Relaxed structures from a DFT study of an adatom of Cu on free-standing monolayer h-BN

They can include metastable forms and reference structures, such as a clean host or a free molecule. Learned potentials proposed many of the starting structures, and made any amorphous part.

A slab (B81CuN81, charge -1), relaxed in HSE06:
163
Lattice="22.4557 0 0 -11.2278 19.4472 0 0 0 16" pbc="T T F"
B 0.005 0.003 6.327
B 2.49 0.003 6.325
B 4.983 0.005 6.345
B 19.968 0.005 6.349
N 0 1.45 6.339
N 2.495 1.45 6.337
N -7.485 14.414 6.336
N 9.98 14.414 6.336
N 12.475 14.415 6.322
B -8.735 15.141 6.326
B -6.242 15.137 6.348
B 8.737 15.137 6.349
B 11.23 15.141 6.326
N -8.731 16.574 6.284
N -6.237 16.575 6.332
N 8.733 16.575 6.334
N 11.226 16.574 6.284
B -9.98 17.295 6.341
B -7.492 17.294 6.323
B -4.996 17.294 6.35
B 9.988 17.294 6.325
N -9.98 18.738 6.285
N -7.485 18.736 6.319
N -4.991 18.735 6.347
N 9.981 18.736 6.321
B 7.48 0.006 6.358
B 9.978 0.007 6.366
B 12.476 0.008 6.369
B 14.973 0.007 6.369
B 17.471 0.006 6.363
N 4.99 1.449 6.351
N 7.485 1.449 6.361
N 9.98 1.449 6.367
N 12.476 1.449 6.371
N 14.971 1.449 6.371
N 17.466 1.449 6.367
N 19.962 1.449 6.356
B -1.243 2.165 6.359
B 1.248 2.164 6.352
B 3.739 2.165 6.355
B 6.233 2.167 6.362
B 8.73 2.168 6.368
B 11.227 2.169 6.372
B 13.724 2.169 6.374
B 16.221 2.168 6.373
B 18.718 2.167 6.368
N -1.247 3.61 6.369
N 1.248 3.611 6.364
N 3.742 3.611 6.365
N 6.237 3.61 6.368
N 8.732 3.61 6.372
N 11.228 3.61 6.375
N 13.723 3.61 6.377
N 16.219 3.61 6.377
N 18.714 3.61 6.374
B -2.492 4.328 6.377
B 0.001 4.328 6.373
B 2.494 4.328 6.371
B 4.988 4.328 6.372
B 7.483 4.329 6.374
B 9.979 4.33 6.377
B 12.476 4.33 6.379
B 14.972 4.33 6.38
B 17.468 4.329 6.38
N -2.494 5.771 6.382
N 0 5.772 6.38
N 2.495 5.772 6.378
N 4.99 5.771 6.377
N 7.485 5.771 6.378
N 9.98 5.771 6.379
N 12.476 5.771 6.381
N 14.971 5.771 6.383
N 17.466 5.771 6.383
B -3.741 6.491 6.385
B -1.246 6.49 6.384
B 1.248 6.49 6.382
B 3.742 6.49 6.381
B 6.236 6.491 6.38
B 8.732 6.492 6.381
B 11.228 6.493 6.382
B 13.723 6.493 6.384
B 16.219 6.492 6.385
N -3.742 7.932 6.386
N -1.247 7.932 6.386
N 1.248 7.932 6.384
N 3.742 7.932 6.383
N 6.237 7.932 6.381
N 8.732 7.932 6.381
N 11.228 7.932 6.381
N 13.723 7.932 6.383
N 16.219 7.932 6.384
B -4.99 8.653 6.386
B -2.495 8.652 6.387
B 0 8.652 6.386
B 2.495 8.652 6.385
B 4.99 8.652 6.383
B 7.485 8.654 6.382
B 9.98 8.655 6.381
B 12.476 8.656 6.381
B 14.971 8.655 6.383
N -4.989 10.093 6.381
N -2.494 10.093 6.384
N 0 10.093 6.385
N 2.495 10.093 6.384
N 4.99 10.093 6.382
N 7.485 10.093 6.379
N 9.98 10.093 6.376
N 12.476 10.093 6.375
N 14.971 10.093 6.377
B -6.238 10.816 6.378
B -3.743 10.814 6.382
B -1.248 10.813 6.384
B 1.248 10.813 6.384
B 3.743 10.813 6.383
B 6.238 10.814 6.38
B 8.734 10.816 6.376
B 11.228 10.818 6.372
B 13.723 10.818 6.373
N -6.237 12.254 6.367
N -3.742 12.253 6.375
N -1.247 12.253 6.379
N 1.248 12.253 6.38
N 3.742 12.253 6.379
N 6.237 12.253 6.374
N 8.732 12.254 6.367
N 11.228 12.254 6.358
N 13.723 12.254 6.358
B -7.487 12.979 6.359
B -4.992 12.976 6.369
B -2.496 12.974 6.376
B 0 12.974 6.379
B 2.496 12.974 6.379
B 4.991 12.974 6.376
B 7.487 12.976 6.369
B 9.982 12.979 6.358
B 12.475 12.982 6.353
N -4.99 14.414 6.358
N -2.494 14.414 6.369
N 0 14.414 6.374
N 2.495 14.414 6.374
N 4.99 14.414 6.37
N 7.485 14.414 6.359
B -3.746 15.135 6.363
B -1.249 15.134 6.371
B 1.248 15.134 6.373
B 3.744 15.134 6.372
B 6.241 15.135 6.365
N -3.742 16.574 6.357
N -1.247 16.574 6.366
N 1.248 16.574 6.369
N 3.743 16.574 6.368
N 6.238 16.574 6.36
B -2.498 17.294 6.363
B -0.001 17.294 6.368
B 2.496 17.294 6.369
B 4.994 17.294 6.366
B 7.491 17.294 6.353
N -2.495 18.735 6.36
N 0 18.735 6.366
N 2.495 18.735 6.368
N 4.991 18.735 6.365
N 7.486 18.735 6.352
Cu 12.464 17.288 9.716

A slab (B81CuN81, charge +1), relaxed in rev-vdW-DF2:
163
Lattice="22.5838 0 0 -11.2919 19.5581 0 0 0 16" pbc="T T F"
B 2.526 0 7.147
B 5.027 0.002 7.126
B 7.531 0.002 7.104
B 10.037 0.001 7.083
B 12.543 0.001 7.068
B 15.048 0.001 7.076
B 17.549 0 7.106
N 7.529 1.45 7.083
N 10.037 1.45 7.068
N 12.545 1.45 7.06
N 2.513 1.45 7.148
N 5.021 1.45 7.104
N 15.054 1.45 7.077
N 17.562 1.45 7.131
B -1.254 2.207 7.147
B 3.777 2.179 7.115
B 6.28 2.176 7.085
B 8.785 2.175 7.071
B 11.29 2.175 7.062
B 13.795 2.176 7.067
B 16.297 2.179 7.101
N -1.255 3.632 7.109
N 1.258 3.624 7.134
N 3.767 3.624 7.102
N 6.275 3.623 7.077
N 8.783 3.623 7.069
N 11.291 3.623 7.066
N 13.799 3.623 7.074
N 16.308 3.624 7.104
N 18.817 3.624 7.138
B 7.532 4.349 7.075
B 10.037 4.348 7.074
B 12.543 4.349 7.077
B -2.518 4.361 7.118
B 0.008 4.361 7.114
B 2.521 4.355 7.111
B 5.026 4.351 7.087
B 15.048 4.351 7.092
B 17.553 4.355 7.118
N -2.511 5.797 7.12
N 0.002 5.797 7.115
N 2.512 5.797 7.106
N 5.021 5.796 7.092
N 7.529 5.796 7.088
N 10.037 5.796 7.093
N 12.545 5.796 7.098
N 15.054 5.796 7.108
N 17.563 5.797 7.12
B -3.77 6.526 7.13
B -1.255 6.526 7.123
B 1.26 6.526 7.119
B 3.77 6.524 7.106
B 6.277 6.521 7.098
B 8.784 6.52 7.102
B 11.291 6.52 7.109
B 13.797 6.521 7.115
B 16.304 6.524 7.124
N -3.765 7.969 7.148
N -1.255 7.968 7.143
N 1.256 7.969 7.136
N 3.766 7.969 7.124
N 6.274 7.968 7.12
N 8.783 7.968 7.128
N 11.291 7.968 7.138
N 13.8 7.968 7.143
N 16.309 7.969 7.147
B 0.001 8.695 7.148
B 2.512 8.695 7.139
B 5.021 8.693 7.131
B 7.53 8.692 7.135
B 10.037 8.691 7.146
N 5.019 10.141 7.148
B 2.509 13.038 7.148
B 5.018 13.035 7.148
N 0 14.488 7.144
N 2.51 14.487 7.13
N 5.019 14.486 7.134
B -1.255 15.212 7.144
B 1.254 15.211 7.125
B 3.762 15.209 7.118
B 6.271 15.203 7.139
N -1.255 16.661 7.126
N 1.255 16.661 7.102
N 3.765 16.661 7.095
N 6.273 16.658 7.12
B -5.015 17.385 7.149
B -2.508 17.386 7.127
B -0.001 17.385 7.102
B 2.506 17.385 7.087
B 5.013 17.381 7.096
B 7.52 17.37 7.139
N -7.525 18.834 7.148
N -5.018 18.835 7.128
N -2.509 18.835 7.105
N 0 18.834 7.082
N 2.508 18.834 7.071
N 5.016 18.834 7.087
N 7.52 18.829 7.118
N 0.002 1.451 7.222
N 20.072 1.451 7.221
B 1.282 2.189 7.171
B 18.792 2.189 7.167
B -5.022 8.695 7.157
B -2.511 8.695 7.154
B 12.545 8.692 7.154
B 15.053 8.693 7.156
N -5.019 10.141 7.172
N -2.51 10.141 7.168
N 0 10.141 7.163
N 2.51 10.141 7.154
N 7.528 10.14 7.156
N 10.037 10.14 7.171
N 12.546 10.14 7.178
N 15.055 10.141 7.176
B -6.274 10.865 7.177
B -3.765 10.866 7.171
B -1.255 10.867 7.167
B 1.256 10.866 7.16
B 3.765 10.865 7.153
B 6.274 10.863 7.155
B 8.783 10.861 7.17
B 11.292 10.861 7.184
B 13.8 10.863 7.183
N -6.274 12.314 7.181
N -3.764 12.314 7.172
N -1.254 12.314 7.167
N 1.255 12.314 7.159
N 3.765 12.314 7.152
N 6.274 12.313 7.159
N 8.783 12.312 7.182
N 11.292 12.312 7.199
N 13.801 12.313 7.194
B -7.527 13.035 7.189
B -5.018 13.038 7.176
B -2.509 13.039 7.167
B 0 13.039 7.157
B 7.527 13.031 7.169
B 10.037 13.03 7.197
B 12.547 13.031 7.202
N -7.528 14.486 7.193
N -5.019 14.488 7.175
N -2.509 14.488 7.16
N 7.528 14.485 7.165
N 10.037 14.484 7.207
N 12.547 14.485 7.209
B -8.78 15.204 7.199
B -6.271 15.21 7.18
B -3.763 15.212 7.162
B 8.781 15.197 7.187
B 11.294 15.197 7.212
N -8.782 16.658 7.188
N -6.274 16.661 7.169
N -3.764 16.661 7.15
N 8.782 16.657 7.192
N 11.292 16.657 7.22
B -10.029 17.371 7.187
B -7.522 17.382 7.167
B 10.037 17.354 7.227
N -10.029 18.829 7.157
B -11.262 19.542 7.174
B 8.752 19.541 7.159
N 10.037 18.832 7.252
Cu 21.306 0.733 8.94

A slab (B81CuN81, net moment 1 μB), relaxed in r2SCAN+rVV10:
163
Lattice="22.4948 0 0 -11.2474 19.4811 0 0 0 16" pbc="T T F"
B 5.004 0.001 6.935
B 7.5 0.001 6.909
B 9.998 0 6.892
B 12.497 0 6.886
B 14.996 0 6.893
B 17.494 0.001 6.91
B 19.99 0.002 6.936
N 5 1.444 6.932
N 7.499 1.443 6.908
N 9.998 1.443 6.891
N 12.497 1.443 6.885
N 14.996 1.443 6.891
N 17.495 1.443 6.907
N 19.994 1.444 6.931
B -1.253 2.168 6.937
B 3.753 2.168 6.937
B 6.251 2.166 6.918
B 8.749 2.165 6.898
B 11.248 2.165 6.886
B 13.747 2.165 6.886
B 16.245 2.165 6.896
B 18.744 2.166 6.916
N -1.251 3.609 6.922
N 1.25 3.608 6.932
N 3.75 3.609 6.924
N 6.249 3.608 6.911
N 8.749 3.608 6.895
N 11.248 3.608 6.884
N 13.747 3.608 6.882
N 16.246 3.608 6.891
N 18.745 3.608 6.906
B -2.501 4.331 6.909
B -0.001 4.33 6.922
B 2.5 4.33 6.923
B 5 4.331 6.914
B 7.499 4.33 6.9
B 9.998 4.329 6.888
B 12.497 4.329 6.881
B 14.996 4.329 6.884
B 17.495 4.33 6.895
N -2.5 5.773 6.898
N 0 5.772 6.908
N 2.5 5.772 6.91
N 4.999 5.773 6.905
N 7.499 5.772 6.895
N 9.998 5.772 6.885
N 12.497 5.772 6.879
N 14.996 5.772 6.88
N 17.496 5.772 6.887
B -3.75 6.494 6.889
B -1.25 6.494 6.898
B 1.25 6.494 6.904
B 3.75 6.494 6.904
B 6.249 6.494 6.898
B 8.748 6.494 6.89
B 11.248 6.494 6.882
B 13.747 6.494 6.879
B 16.246 6.494 6.881
N -3.749 7.937 6.882
N -1.25 7.937 6.888
N 1.25 7.937 6.894
N 3.749 7.937 6.896
N 6.249 7.937 6.894
N 8.748 7.937 6.889
N 11.247 7.937 6.883
N 13.747 7.937 6.879
N 16.246 7.937 6.878
B -4.999 8.658 6.88
B -2.499 8.658 6.883
B 0 8.658 6.888
B 2.5 8.658 6.892
B 4.999 8.658 6.893
B 7.498 8.658 6.891
B 9.998 8.658 6.888
B 12.497 8.658 6.883
B 14.997 8.658 6.88
N -4.999 10.101 6.88
N -2.499 10.101 6.879
N 0 10.101 6.881
N 2.499 10.101 6.886
N 4.999 10.101 6.89
N 7.498 10.101 6.892
N 9.998 10.101 6.892
N 12.497 10.101 6.889
N 14.997 10.101 6.884
B -6.248 10.822 6.885
B -3.749 10.823 6.88
B -1.25 10.823 6.879
B 1.25 10.823 6.882
B 3.749 10.823 6.888
B 6.249 10.823 6.893
B 8.748 10.822 6.895
B 11.247 10.822 6.895
B 13.747 10.822 6.891
N -6.248 12.265 6.891
N -3.749 12.266 6.883
N -1.25 12.266 6.878
N 1.25 12.266 6.88
N 3.749 12.266 6.887
N 6.249 12.266 6.895
N 8.748 12.265 6.902
N 11.247 12.265 6.905
N 13.747 12.265 6.901
B -7.498 12.985 6.903
B -4.999 12.987 6.891
B -2.499 12.987 6.882
B 0 12.987 6.879
B 2.499 12.987 6.884
B 4.999 12.987 6.892
B 7.498 12.987 6.902
B 9.997 12.985 6.909
B 12.497 12.985 6.912
N -7.498 14.429 6.915
N -4.999 14.43 6.899
N -2.499 14.43 6.886
N 0 14.43 6.88
N 2.499 14.43 6.884
N 4.999 14.43 6.895
N 7.498 14.43 6.909
N 9.997 14.429 6.919
N 12.497 14.429 6.927
B -8.747 15.147 6.931
B 11.246 15.147 6.933
B -6.248 15.151 6.914
B -3.749 15.152 6.896
B -1.25 15.152 6.884
B 1.25 15.152 6.883
B 3.749 15.152 6.891
B 6.248 15.152 6.905
B 8.747 15.151 6.92
N -8.746 16.592 6.949
N -6.248 16.595 6.925
N -3.749 16.595 6.902
N -1.25 16.595 6.887
N 1.25 16.595 6.884
N 3.749 16.595 6.892
N 6.248 16.595 6.909
N 8.748 16.595 6.929
N 11.245 16.592 6.949
B -7.495 17.315 6.946
B -4.997 17.316 6.916
B -2.499 17.317 6.896
B 0 17.317 6.886
B 2.499 17.317 6.888
B 4.998 17.317 6.901
B 7.497 17.316 6.921
B 9.995 17.315 6.947
N -4.997 18.76 6.919
N -2.499 18.76 6.898
N 0 18.76 6.887
N 2.499 18.76 6.888
N 4.998 18.76 6.901
N 7.497 18.76 6.921
B 2.516 0.009 6.99
B 22.479 0.009 6.99
N -0.002 1.446 6.953
N 2.501 1.446 6.953
B 1.25 2.168 6.951
B 12.497 17.298 6.988
N -9.998 18.76 7.031
N -7.494 18.759 6.95
N 9.994 18.759 6.951
Cu -9.998 18.752 9.122

A slab (B81CuN81, net moment 1 μB), relaxed in rev-vdW-DF2:
163
Lattice="22.5838 0 0 -11.2919 19.5581 0 0 0 16" pbc="T T F"
B 2.524 0.009 6.928
B 5.023 0.001 6.896
B 7.53 0 6.904
B 10.038 0 6.91
B 12.547 0 6.901
B 15.055 0 6.881
B 17.564 0 6.862
B 20.07 0.001 6.863
B 22.569 0.009 6.918
N 5.02 1.449 6.894
N 7.529 1.449 6.905
N 10.038 1.449 6.911
N 12.547 1.449 6.901
N 15.056 1.449 6.879
N 17.564 1.449 6.859
N 20.073 1.449 6.858
N -0.002 1.452 6.876
N 2.511 1.452 6.888
B -1.258 2.176 6.862
B 1.255 2.176 6.881
B 3.767 2.176 6.888
B 6.275 2.174 6.901
B 8.784 2.173 6.911
B 11.292 2.173 6.91
B 13.801 2.173 6.893
B 16.31 2.173 6.869
B 18.818 2.174 6.857
N -1.255 3.623 6.857
N 1.255 3.622 6.872
N 3.765 3.623 6.885
N 6.274 3.622 6.904
N 8.783 3.622 6.916
N 11.292 3.622 6.916
N 13.801 3.622 6.897
N 16.31 3.622 6.873
N 18.819 3.622 6.858
B -2.51 4.347 6.86
B 0 4.347 6.868
B 2.51 4.347 6.882
B 5.02 4.347 6.898
B 7.529 4.347 6.914
B 10.038 4.346 6.921
B 12.547 4.346 6.911
B 15.056 4.346 6.889
B 17.564 4.347 6.869
N -2.51 5.795 6.87
N 0 5.795 6.875
N 2.51 5.795 6.889
N 5.019 5.795 6.905
N 7.528 5.795 6.92
N 10.038 5.795 6.927
N 12.547 5.795 6.918
N 15.056 5.795 6.897
N 17.565 5.795 6.878
B -3.764 6.52 6.879
B -1.255 6.52 6.879
B 1.255 6.52 6.888
B 3.764 6.52 6.902
B 6.274 6.52 6.916
B 8.783 6.519 6.927
B 11.292 6.519 6.926
B 13.801 6.519 6.911
B 16.31 6.519 6.892
N -3.764 7.968 6.892
N -1.255 7.968 6.892
N 1.255 7.968 6.9
N 3.764 7.968 6.911
N 6.273 7.968 6.921
N 8.783 7.968 6.928
N 11.292 7.968 6.927
N 13.801 7.968 6.915
N 16.311 7.968 6.9
B -5.019 8.692 6.9
B -2.509 8.692 6.898
B 0 8.692 6.903
B 2.509 8.692 6.911
B 5.019 8.692 6.919
B 7.528 8.692 6.925
B 10.037 8.692 6.927
B 12.547 8.692 6.921
B 15.056 8.692 6.909
N -5.018 10.141 6.907
N -2.509 10.141 6.909
N 0 10.141 6.915
N 2.509 10.141 6.919
N 5.019 10.141 6.921
N 7.528 10.141 6.922
N 10.037 10.141 6.921
N 12.547 10.141 6.917
N 15.056 10.141 6.91
B -6.273 10.865 6.909
B -3.764 10.865 6.911
B -1.255 10.865 6.916
B 1.255 10.866 6.92
B 3.764 10.866 6.921
B 6.273 10.865 6.92
B 8.783 10.865 6.917
B 11.292 10.865 6.915
B 13.801 10.865 6.911
N -6.273 12.314 6.908
N -3.764 12.314 6.915
N -1.255 12.314 6.922
N 1.255 12.314 6.925
N 3.764 12.314 6.92
N 6.273 12.314 6.912
N 8.782 12.314 6.907
N 11.292 12.313 6.905
N 13.801 12.313 6.905
B -7.527 13.037 6.904
B -5.018 13.038 6.911
B -2.509 13.039 6.92
B 0 13.039 6.924
B 2.509 13.039 6.921
B 5.019 13.039 6.912
B 7.528 13.038 6.904
B 10.037 13.037 6.9
B 12.547 13.037 6.902
N -7.527 14.486 6.898
N -5.018 14.487 6.909
N -2.509 14.487 6.919
N 0 14.487 6.923
N 2.509 14.487 6.916
N 5.019 14.487 6.903
N 7.528 14.487 6.891
N 10.037 14.486 6.888
N 12.547 14.486 6.896
B -8.782 15.207 6.897
B -6.273 15.211 6.903
B -3.764 15.212 6.913
B -1.254 15.212 6.92
B 1.255 15.212 6.918
B 3.764 15.212 6.905
B 6.273 15.212 6.89
B 8.782 15.211 6.884
B 11.291 15.207 6.89
N -8.781 16.658 6.898
N -6.273 16.66 6.899
N -3.764 16.661 6.909
N -1.254 16.661 6.916
N 1.255 16.66 6.911
N 3.764 16.66 6.895
N 6.273 16.66 6.878
N 8.782 16.66 6.874
N 11.29 16.658 6.889
B -7.525 17.384 6.901
B -5.017 17.385 6.902
B -2.509 17.385 6.911
B 0 17.385 6.912
B 2.509 17.385 6.9
B 5.018 17.385 6.881
B 7.527 17.385 6.87
B 10.035 17.383 6.883
B 12.546 17.368 6.929
N -7.525 18.834 6.898
N -5.017 18.834 6.898
N -2.509 18.834 6.908
N 0 18.834 6.908
N 2.509 18.834 6.893
N 5.018 18.834 6.872
N 7.526 18.834 6.859
N 10.034 18.834 6.877
N -10.038 18.834 6.971
Cu -10.045 18.84 9.143

A slab (B81CuN81, charge -1), relaxed in rev-vdW-DF2:
163
Lattice="22.5838 0 0 -11.2919 19.5581 0 0 0 16" pbc="T T F"
N 0 10.142 6.633
B -1.254 10.865 6.638
B 1.255 10.865 6.633
N -1.254 12.315 6.634
N 1.255 12.314 6.621
N 3.763 12.314 6.642
B 0 13.039 6.626
B 2.51 13.039 6.627
N 0 14.487 6.631
N 2.508 14.487 6.624
N 5.017 14.486 6.646
B 1.255 15.212 6.631
B 3.765 15.212 6.635
N 1.254 16.66 6.645
N 3.762 16.659 6.641
B 10.037 -0.001 6.737
B 12.548 -0.001 6.702
B 15.059 -0.002 6.685
N 12.547 1.448 6.732
N 15.056 1.448 6.709
N 17.566 1.448 6.722
B 13.804 2.171 6.732
B 16.317 2.17 6.721
N -1.254 3.625 6.728
N 16.312 3.621 6.732
N 18.821 3.622 6.728
B -2.503 4.342 6.715
B 0 4.342 6.729
B 15.06 4.344 6.749
B 17.572 4.342 6.726
N -2.509 5.797 6.689
N 0 5.798 6.692
N 2.509 5.797 6.73
N 17.566 5.795 6.718
B -3.761 6.517 6.697
B -1.253 6.517 6.678
B 1.254 6.517 6.696
B 3.761 6.517 6.74
B 16.314 6.518 6.738
N -3.763 7.969 6.686
N -1.254 7.97 6.657
N 1.255 7.97 6.667
N 3.764 7.969 6.711
N 16.312 7.968 6.737
B -5.017 8.692 6.71
B -2.508 8.692 6.664
B 0 8.692 6.65
B 2.509 8.692 6.676
B 5.017 8.692 6.724
N -5.018 10.142 6.707
N -2.509 10.142 6.655
N 2.509 10.142 6.651
N 5.018 10.142 6.697
N 7.527 10.142 6.749
B -6.272 10.867 6.736
B -3.763 10.866 6.68
B 3.764 10.866 6.662
B 6.273 10.867 6.712
N -6.272 12.314 6.737
N -3.763 12.314 6.681
N 6.272 12.314 6.69
N 8.782 12.315 6.746
B -5.018 13.04 6.713
B -2.509 13.039 6.66
B 5.019 13.04 6.658
B 7.528 13.042 6.711
N -5.016 14.486 6.722
N -2.508 14.487 6.67
N 7.526 14.487 6.696
B -3.764 15.212 6.705
B -1.255 15.212 6.658
B 6.275 15.214 6.669
B 8.784 15.219 6.731
N -3.762 16.659 6.725
N -1.254 16.66 6.679
N 6.271 16.659 6.669
N 8.779 16.659 6.729
B -2.51 17.384 6.716
B 0 17.384 6.674
B 2.511 17.384 6.652
B 5.021 17.385 6.66
B 7.532 17.387 6.706
N -2.508 18.833 6.743
N 0 18.833 6.703
N 2.509 18.833 6.674
N 5.017 18.832 6.674
N 7.525 18.832 6.714
B 6.28 19.555 6.703
B 7.525 -0.002 6.774
N 5.018 1.448 6.822
N 7.528 1.448 6.793
N 10.037 1.448 6.764
N 20.075 1.448 6.801
B -1.242 2.166 6.802
B 1.241 2.166 6.835
B 3.752 2.167 6.836
B 6.267 2.17 6.811
B 8.78 2.171 6.787
B 11.292 2.171 6.76
B 18.832 2.166 6.754
N 1.255 3.626 6.759
N 3.763 3.622 6.803
N 6.272 3.621 6.811
N 8.782 3.621 6.798
N 11.292 3.621 6.78
N 13.802 3.621 6.755
B 2.504 4.342 6.765
B 5.012 4.342 6.798
B 7.524 4.344 6.804
B 10.036 4.345 6.793
B 12.548 4.345 6.775
N 5.018 5.795 6.775
N 7.527 5.795 6.797
N 10.037 5.795 6.797
N 12.547 5.795 6.786
N 15.057 5.795 6.757
B 6.27 6.518 6.779
B 8.781 6.519 6.796
B 11.292 6.519 6.794
B 13.803 6.519 6.775
N 6.273 7.968 6.759
N 8.782 7.968 6.788
N 11.292 7.968 6.794
N 13.802 7.968 6.778
B 7.527 8.693 6.767
B 10.037 8.694 6.79
B 12.547 8.694 6.788
B 15.058 8.693 6.76
N 10.037 10.142 6.784
N 12.547 10.142 6.787
N 15.057 10.142 6.76
B 8.782 10.869 6.761
B 11.292 10.87 6.788
B 13.802 10.869 6.776
N 11.292 12.315 6.786
N 13.802 12.315 6.777
B -7.528 13.042 6.762
B 10.038 13.046 6.768
B 12.546 13.046 6.788
N -7.525 14.487 6.766
N 10.037 14.488 6.768
N 12.547 14.488 6.796
B -8.783 15.219 6.788
B -6.274 15.214 6.753
B 11.292 15.225 6.807
N -8.779 16.659 6.795
N -6.27 16.659 6.766
N 11.291 16.661 6.841
B -10.037 17.4 6.848
B -7.531 17.387 6.794
B -5.02 17.385 6.758
B 10.036 17.4 6.812
N -7.524 18.832 6.806
N -5.017 18.832 6.779
B -6.279 19.555 6.805
B 8.795 19.55 6.793
N 2.508 1.449 6.866
N -0.001 1.462 6.877
N -10.027 18.827 6.903
N 10.025 18.827 6.865
B -8.795 19.551 6.86
B 22.578 0.001 7.214
Cu 22.544 0.008 9.379
